Relaxed structures: amorphous Si83La17 oxynitride with 47% N

A learned potential made each cell by melting and quenching, and DFT then relaxed it at 0 K.

A cell of the glass, with its volume free (La7N29O33Si33), relaxed in r2SCAN+rVV10:
102
Lattice="10.9469 0 0 0 10.9469 0 0 0 10.9469" pbc="T T T"
La 10.617 8.723 0.28
O 4.938 10.266 0.316
N 4.566 3.32 0.423
O 1.466 6.686 0.37
N 1.192 2.067 0.519
O 9.267 6.787 0.787
Si 5.667 8.859 0.767
O 7.435 3.297 0.85
O 0.347 4.442 1.329
O 4.551 7.946 1.504
Si 7.958 10.203 1.603
Si 1.343 5.676 1.693
O 6.98 8.862 1.713
Si 3.893 3.821 1.813
O 2.838 5.035 1.826
N 1.564 10.652 1.97
Si 1.575 1.379 2.05
O 9.493 9.754 2.18
O 3.019 2.409 2.564
N 7.347 0.183 2.847
N 0.697 6.162 3.117
Si 4.255 8.015 3.081
N 4.831 3.961 3.24
La 9.071 6.247 3.175
La 7.25 2.534 3.291
Si 1.75 9.759 3.343
O 0.717 1.827 3.404
N 2.589 8.278 3.409
O 7.059 5.251 3.698
O 0.231 8.652 3.743
Si 9.708 9.593 3.83
N 5.346 9.132 3.923
Si 4.047 2.583 3.991
Si 6.826 10.028 4.034
N 4.663 6.716 4.119
N 5.198 1.433 4.196
Si 5.507 5.248 4.208
Si 1.341 7.281 4.183
N 8.197 8.806 4.22
Si 0.516 0.83 4.811
La 1.07 3.997 4.825
N 1.978 10.682 4.762
N 10.134 10.782 4.827
O 9.825 4.708 5.005
O 8.471 2.329 5.05
Si 5.155 8.004 5.235
N 3.285 3.12 5.365
Si 5.338 0.815 5.723
N 1.406 6.58 5.671
O 9.161 6.848 5.658
N 6.684 10.711 5.694
Si 8.102 8.037 5.751
N 0.216 1.947 6.025
N 5.461 4.846 5.96
O 3.883 8.584 6.031
N 6.523 7.459 6.067
Si 2.951 9.974 6.059
Si 9.465 2.183 6.324
O 4.035 0.176 6.405
Si 4.429 3.574 6.49
Si 9.367 5.174 6.536
O 5.548 2.122 6.843
O 8.598 9.201 6.8
Si 6.341 5.976 6.998
Si 7.737 10.63 7.028
O 9.397 3.583 7.213
Si 1.16 6.062 7.232
O 1.646 4.433 7.279
O 7.889 5.481 7.281
N 1.919 9.565 7.273
N 8.808 0.936 7.382
O 10.486 5.905 7.59
La 10.711 10.187 7.592
N 3.939 3.388 8.131
Si 5.114 2.17 8.534
Si 2.286 3.555 8.534
N 5.818 6.334 8.51
N 2.078 6.801 8.476
Si 2.258 8.541 8.548
O 7.015 10.214 8.46
O 1.667 2.074 8.814
O 4.627 0.713 9.011
N 3.864 8.834 9.185
N 6.462 2.684 9.38
Si 4.945 7.418 9.416
O 8.857 8.387 9.386
O 0.918 8.848 9.443
O 10.855 0.388 9.731
La 8.762 1.803 9.675
La 8.244 6.144 9.795
Si 7.566 9.35 9.75
Si 4.034 10.42 9.889
N 1.865 4.43 9.962
Si 2.377 6.074 10.017
Si 1.345 1.058 10.066
O 10.147 3.552 10.133
O 2.54 10.939 10.24
O 3.931 6.437 10.321
N 6.293 8.198 10.277
Si 6.103 3.147 10.924
Si 0.605 3.621 10.896
N 8.131 10.484 10.906

A cell of the glass, with its volume free (La7N29O33Si33), relaxed in r2SCAN+rVV10:
102
Lattice="11.0792 0 0 0 11.0792 0 0 0 11.0792" pbc="T T T"
N 3.7 6.585 0.098
La 6.246 10.677 0.196
Si 9.06 1.791 0.456
O 8 2.941 0.838
N 3.62 3.729 0.847
O 4.658 1.153 1.004
Si 9.256 5.683 1.096
O 9.305 7.334 1.184
Si 10.066 10.513 1.25
Si 6.935 4.068 1.293
Si 1.006 4.611 1.479
Si 3.046 7.013 1.619
O 8.562 9.789 1.648
N 9.956 1.062 1.673
O 2.105 8.389 1.741
Si 4.456 2.577 1.822
O 10.54 4.951 1.773
O 1.948 5.859 1.817
O 6.768 7.991 1.759
O 4.73 9.604 1.81
O 7.913 5.244 1.894
Si 8.352 8.255 2.19
O 0.085 9.815 2.291
N 5.923 3.24 2.451
La 2.989 11.024 2.47
Si 5.456 8.415 2.615
O 1.277 3.545 2.683
N 4.272 7.165 2.875
Si 0.923 8.609 3.005
N 3.457 2.143 3.131
N 0.351 7.2 3.517
Si 2.578 3.43 3.71
O 5.922 0.768 3.775
N 8.67 7.913 3.785
O 8.087 2.338 3.898
La 10.309 2.287 3.95
Si 6.506 2.357 3.875
O 3.336 4.864 3.983
O 6.136 9.09 4
O 9.495 5.31 4.102
Si 9.988 6.905 4.192
Si 4.034 6.28 4.338
N 1.708 9.509 4.251
O 4.083 10.154 4.641
Si 5.697 10.565 4.763
O 5.544 5.983 4.98
O 1.786 3.059 5.073
O 0.342 0.589 5.232
N 5.915 3.126 5.348
Si 3.001 9.06 5.291
N 3.238 7.34 5.475
Si 9.321 5.079 5.724
Si 0.887 10.248 5.653
La 7.415 7.847 5.764
Si 6.242 4.758 5.877
N 10.086 3.644 5.992
N 9.864 6.793 5.996
N 7.742 5.31 6.312
O 10.753 9.312 6.275
N 6.342 10.666 6.26
Si 2.182 3.291 6.628
N 2.306 9.805 6.677
Si 5.25 2.802 6.911
N 2.662 4.91 6.885
Si 2.566 6.623 6.947
Si 10.716 7.83 7.022
N 3.57 2.417 7.103
O 1.116 7.214 7.32
Si 10.475 2.912 7.424
N 5.442 4.498 7.406
O 1.024 2.691 7.567
O 4.694 8.836 7.573
Si 5.843 0.056 7.809
O 9.714 1.555 7.782
Si 3.942 5.003 8.07
Si 3.25 9.636 8.134
N 5.733 1.775 8.194
O 6.946 7.424 8.153
N 3.659 6.657 8.313
O 10.26 4.141 8.538
O 10.057 8.189 8.459
N 4.152 11.015 8.508
Si 3.898 1.578 8.577
Si 5.988 8.642 8.62
La 9.287 10.716 8.812
La 7.631 5.269 8.94
N 6.778 10.128 8.871
N 2.576 8.816 9.483
N 3.735 4.32 9.564
O 2.83 1.918 9.805
Si 3.714 7.595 9.771
O 5.247 8.269 10.028
Si 10.52 4.039 10.154
La 0.312 8.062 10.43
O 10.049 2.525 10.47
Si 2.652 3.402 10.499
N 9.477 5.332 10.55
O 8.163 0.705 10.682
N 10.476 10.002 10.758
N 1.079 4.07 10.887
N 6.145 4.791 11.035
Si 4.484 4.958 11.005

A cell of the glass, with its volume free (La6N28O31Si32), relaxed in r2SCAN+rVV10:
97
Lattice="10.649 0 0 0 10.649 0 0 0 10.649" pbc="T T T"
N 2.665 1.193 0.147
Si 4.358 1.346 0.439
O 7.293 6.122 0.517
Si 0.952 2.069 0.618
O 1.08 3.72 0.61
N 10.483 7.81 0.688
O 8.572 9.663 0.784
O 9.939 1.767 1.012
N 5.156 10.507 1.08
N 4.757 2.649 1.354
Si 6.345 3.211 1.424
O 4.541 6.151 1.408
Si 3.16 7.1 1.404
La 10.365 5.714 1.591
Si 9.758 8.934 1.646
Si 6.159 6.01 1.696
O 2.008 6.03 1.855
N 7.331 1.829 2.022
O 0.286 9.973 1.98
La 3.03 3.903 2.214
Si 6.219 0.499 2.291
O 1.413 1.766 2.26
Si 9.021 1.979 2.329
O 3.248 8.329 2.387
N 6.367 4.557 2.492
O 6.484 7.29 2.64
O 9.394 3.509 2.883
O 8.991 8.242 2.925
Si 0.621 0.522 2.976
O 7.022 9.917 2.953
Si 7.417 8.418 3.401
O 5.165 0.985 3.505
O 9.773 1.036 3.491
La 3.777 9.481 4.121
O 1.605 10.596 4.099
N 9.971 5.663 4.278
Si 9.929 3.98 4.383
O 3.364 4.391 4.434
O 0.861 3.464 4.623
La 5.779 5.812 4.826
N 6.915 8.101 4.944
Si 5.385 1.426 5.09
O 6.508 2.634 5.142
O 3.887 7.287 5.069
O 9.062 3.1 5.491
Si 2.11 4.255 5.464
O 5.953 10.627 5.615
Si 10.614 6.329 5.708
N 3.983 1.761 5.836
N 1.636 5.901 5.897
La 1.469 0.983 6.119
Si 6.615 9.242 6.131
Si 7.615 3.068 6.248
O 10.184 7.866 6.223
Si 3.12 6.65 6.351
O 3.114 9.778 6.429
O 7.363 4.662 6.604
O 4.293 5.494 6.764
N 2.208 3.375 6.909
O 9.912 5.399 6.904
N 8.066 9.789 6.906
N 5.502 8.511 7.246
Si 3.625 2.473 7.306
Si 9.022 8.374 7.286
N 10.122 0.87 7.386
N 7.834 7.146 7.479
Si 8.471 0.663 7.61
N 7.441 2.055 7.647
Si 8.436 5.548 7.602
Si 3.885 9.008 7.631
N 3.038 7.555 7.776
O 2.78 1.249 8.178
N 4.913 3.307 8.155
Si 4.537 4.989 8.374
Si 6.396 7.559 8.376
La 0.772 4.333 8.746
N 5.921 5.951 8.915
N 9.45 8.614 8.936
Si 10.509 0.501 8.978
Si 6.204 2.48 8.982
N 8.693 4.968 9.125
N 3.1 5.162 9.209
N 0.865 6.72 9.177
Si 2.546 6.75 9.215
N 3.921 9.729 9.203
O 8.7 0.355 9.336
Si 2.575 0.146 9.444
N 1.022 9.923 9.384
O 0.466 1.864 9.634
N 6.669 8.901 9.607
N 5.527 1.108 9.663
Si 0.271 8.188 9.734
Si 7.204 5.105 9.868
Si 8.274 9.418 9.873
Si 5.417 10.064 10.022
N 6.698 3.537 10.33
O 3.017 7.605 10.529

A cell of the glass, with its volume free (La7N29O33Si33), relaxed in r2SCAN+rVV10:
102
Lattice="11.1244 0 0 0 11.1244 0 0 0 11.1244" pbc="T T T"
N 4.747 1.909 0.159
Si 5.476 3.514 0.236
N 7.085 0.496 0.297
O 5.053 10.026 0.309
Si 3.071 2.033 0.407
Si 1.351 10.988 0.438
Si 1.454 6.104 0.542
O 5.243 7.349 0.491
O 1.216 7.733 0.522
O 9.486 7.112 0.69
Si 5.975 8.772 0.81
O 2.702 3.51 0.928
Si 7.512 1.913 1.089
O 9.154 1.767 1.232
O 8.981 4.626 1.303
O 2.943 5.987 1.252
N 2.313 0.901 1.424
N 0.421 5.531 1.748
Si 9.931 5.89 1.673
N 5.128 4.231 1.824
Si 3.477 4.584 1.849
N 0.46 10.463 1.836
N 8.962 9.498 2.324
O 6.316 8.862 2.433
N 6.988 2.367 2.61
Si 10.484 9.671 2.782
Si 1.387 0.564 2.872
Si 6.186 3.732 3.12
La 9.366 2.795 3.272
O 9.643 6.132 3.286
O 2.851 4.415 3.365
Si 7.699 9.14 3.378
N 0.409 1.544 3.773
N 7.332 4.739 3.873
O 2.322 10.645 3.895
La 1.023 6.014 4.013
Si 8.261 6.037 4.237
N 11.07 9.181 4.278
N 7.848 7.731 4.445
N 7.284 10.378 4.448
O 5.102 3.551 4.453
N 2.6 8.037 4.716
Si 1.639 9.39 4.712
Si 3.606 4.086 4.827
La 5.101 9.595 4.994
O 8.184 1.872 5.122
O 10.998 4.419 5.347
O 3.526 5.624 5.38
Si 8.03 0.307 5.533
O 2.738 3.079 5.673
N 8.833 5.924 5.908
Si 10.557 9.665 5.94
La 0.778 2.03 6.038
Si 3.213 7.103 6.031
Si 8.389 7.594 6.13
O 1.109 9.868 6.25
N 9.651 11.074 6.24
La 6.904 3.681 6.375
Si 10.108 5 6.619
N 4.503 7.945 6.693
N 9.825 8.337 6.725
O 4.573 11.014 6.73
O 5.927 5.566 7.013
O 1.959 6.788 7.021
N 7.252 0.099 7.092
O 7.132 7.932 7.098
O 9.339 3.617 7.21
O 5.612 2.258 7.528
Si 5.758 7.078 7.479
Si 5.731 0.681 7.649
Si 8.804 0.076 7.905
N 11.03 5.596 7.909
O 1.392 0.671 8.043
La 2.986 9.987 8.21
Si 1.229 6.704 8.52
Si 9.902 8.486 8.488
Si 9.597 2.861 8.724
N 0.245 2.959 8.784
N 8.908 1.421 8.887
N 9.316 9.968 8.894
N 0.376 8.191 8.971
O 5.538 7.128 9.093
O 5.295 0.126 9.179
O 8.953 7.375 9.232
Si 1.066 1.584 9.336
Si 11.109 4.618 9.329
O 2.629 7.61 9.321
N 9.486 4.18 9.852
O 2.491 1.92 10.02
N 1.175 5.578 10.044
Si 1.539 8.46 10.239
O 4.943 4.784 10.415
Si 5.67 6.257 10.451
N 2.1 9.997 10.473
O 0.314 0.792 10.604
N 7.335 5.924 10.732
Si 8.297 7.307 10.695
Si 5.556 0.386 10.819
Si 8.221 4.466 10.947
N 7.115 3.222 11.095
O 7.432 8.651 11.11
La 9.205 10.825 11.098

A cell of the glass, with its volume free (La7N29O33Si33), relaxed in r2SCAN+rVV10:
102
Lattice="11.0393 0 0 0 11.0393 0 0 0 11.0393" pbc="T T T"
N 3.551 2.447 0.005
Si 2.133 3.466 0.037
O 6.065 8.749 0.003
Si 3.147 6.323 0.081
O 1.934 0.166 0.627
Si 1.942 9.572 0.578
O 3.469 9.139 0.742
N 10.355 1.527 0.8
N 6.012 1.619 0.914
O 1.793 6.643 0.904
Si 4.908 8.435 1.045
Si 9.141 0.293 1.068
Si 4.764 2.755 1.107
O 5.327 4.259 1.127
Si 5.925 5.766 1.052
N 4.49 6.712 1.082
N 9.621 9.734 1.125
N 1.239 3.633 1.441
O 10.035 5.904 1.515
O 1.001 8.988 1.808
Si 0.061 2.554 2.014
O 6.798 6.406 2.252
Si 10.478 9.069 2.349
Si 6.764 1.476 2.441
N 8.388 0.96 2.452
O 4.005 2.623 2.547
O 5.315 9.027 2.492
N 9.883 3.494 2.873
Si 9.776 5.248 2.983
O 0.624 1.412 3.082
La 2.062 5.276 3.124
N 7.093 2.926 3.303
N 5.599 0.657 3.364
Si 8.73 2.357 3.516
Si 5.736 10.05 3.641
Si 4.323 1.681 3.843
N 10.019 8.536 3.817
Si 7.003 6.363 3.93
O 0.011 5.924 4.007
N 8.678 6.042 3.989
O 5.901 5.161 4.22
O 7.306 9.764 4.151
N 3.074 0.696 4.369
Si 1.545 1.528 4.438
Si 6.282 3.65 4.624
N 1.889 3.182 4.748
Si 9.976 7.067 4.863
N 4.743 2.896 5.01
N 9 1.725 5.05
O 3.363 5.351 5.124
N 6.484 7.386 5.177
N 5.042 9.67 5.163
O 2.372 9.579 5.444
La 9.533 10.498 5.362
Si 3.284 3.756 5.504
Si 6.65 9.004 5.522
Si 3.657 10.611 5.605
O 0.648 0.959 5.682
N 7.129 3.59 6.045
N 0.08 8.046 6.09
Si 8.621 2.842 6.252
N 9.17 6.677 6.48
Si 1.528 8.804 6.564
N 9.954 3.838 6.71
La 4.736 6.568 6.72
O 7.552 9.583 6.742
N 4.12 0.424 6.986
O 3.186 3.573 7.123
La 0.943 2.666 7.217
Si 9.405 5.258 7.409
La 5.481 2.578 7.543
Si 10.273 7.527 7.498
N 2.52 7.801 7.46
O 0.929 10.035 7.559
O 8.271 2.038 7.711
O 5.493 4.876 8.382
O 10.646 6.062 8.361
O 6.7 7.131 8.402
Si 4.413 10.891 8.524
N 8.247 4.802 8.643
N 10.001 8.625 8.803
O 4.321 9.263 8.771
Si 8.444 3.126 8.95
Si 2.905 8.386 8.962
Si 0.224 9.767 9.002
Si 6.763 5.644 9.055
N 5.841 0.474 9.212
La 7.296 9.218 9.222
O 3.081 0.299 9.354
O 10.762 0.227 9.468
O 9.936 2.81 9.496
O 3.451 7.102 9.759
O 7.193 2.707 9.899
N 1.354 2.302 9.993
N 1.511 9.036 9.994
Si 10.826 1.674 10.248
Si 6.697 1.219 10.448
O 2.782 4.84 10.523
Si 2.577 1.168 10.552
O 6.768 5.789 10.693
La 10.815 6.856 10.742
O 8.064 0.345 10.795

A cell of the glass, with its volume free (La6N28O31Si32), relaxed in r2SCAN+rVV10:
97
Lattice="10.6042 0 0 0 10.6042 0 0 0 10.6042" pbc="T T T"
N 2.181 4.498 0.204
N 9.656 9.647 0.202
Si 3.792 4.056 0.256
O 0.242 1.655 0.434
Si 5.01 6.932 0.486
N 3.842 2.335 0.586
N 6.862 1.768 0.707
Si 6.049 0.341 0.86
N 4.869 5.253 0.908
N 7.454 5.513 1.234
N 10.302 5.837 1.355
La 2.75 9.094 1.355
O 7.055 9.862 1.496
O 8.898 3.085 1.741
Si 9.715 8.926 1.747
O 4.633 0.201 1.796
N 5.253 7.853 1.931
La 0.56 3.414 2.027
N 8.437 7.783 1.997
Si 3.733 1.55 2.079
N 0.655 8.288 2.113
Si 7.494 2.376 2.169
Si 6.073 4.988 2.164
Si 8.763 6.102 2.181
Si 6.896 8.501 2.298
O 2.132 1.226 2.436
Si 0.918 6.671 2.433
O 6.463 3.538 2.753
N 2.848 6.744 2.895
O 9.537 9.976 2.999
Si 4.491 7.064 3.345
N 7.683 1.335 3.542
O 4.318 2.101 3.521
N 5.553 5.775 3.598
O 10.601 1.603 3.664
O 2.8 4.061 3.688
N 0.674 5.575 3.669
O 8.553 5.608 3.697
O 2.673 10.016 3.774
Si 9.233 0.675 3.928
O 6.921 8.849 3.873
Si 1.496 0.687 4.019
Si 2.268 5.569 4.091
Si 3.394 2.879 4.62
N 4.476 8.145 4.72
O 2.19 1.855 5.019
Si 3.054 9.074 5.052
Si 7.127 0.764 5.165
O 0.657 10.439 5.153
La 7.105 5.154 5.285
O 1.729 8.158 5.307
Si 6.088 8.569 5.253
N 8.734 0.305 5.55
La 9.726 8.526 5.589
O 6.302 2.089 5.678
N 2.668 5.822 5.726
N 6.02 10.176 5.91
O 6.995 7.413 5.955
N 4.036 3.485 6.106
O 3.333 10.054 6.329
O 0.057 6.642 6.494
Si 1.607 6.966 6.46
Si 5.277 2.52 6.845
Si 3.34 4.885 6.941
La 0.246 1.446 6.954
Si 4.749 10.278 7.113
O 6.241 3.718 7.432
O 9.322 2.819 7.626
N 4.562 5.906 7.807
N 4.687 1.267 7.911
O 2.068 4.747 7.95
N 2.328 7.723 7.854
N 10.307 8.871 8.039
N 4.98 8.807 8.053
Si 3.915 7.459 8.386
Si 5.534 4.684 8.556
O 7.663 9.406 8.73
N 2.011 2.304 8.817
Si 1.121 8.477 8.908
O 9.769 0.585 9.001
Si 9.226 9.566 9.121
Si 3.648 2.105 9.224
N 4.426 3.663 9.258
Si 1.601 3.921 9.315
O 6.931 4.999 9.306
Si 6.201 8.945 9.257
O 10.601 4.491 9.558
La 8.66 2.725 9.703
O 8.953 6.514 9.731
O 0.869 7.159 9.906
N 1.635 9.84 9.911
O 3.775 7.433 10.111
N 6.349 7.446 10.099
O 5.538 10.159 10.123
Si 0.287 0.242 10.315
Si 10.426 6.005 10.257
Si 7.479 6.192 10.275
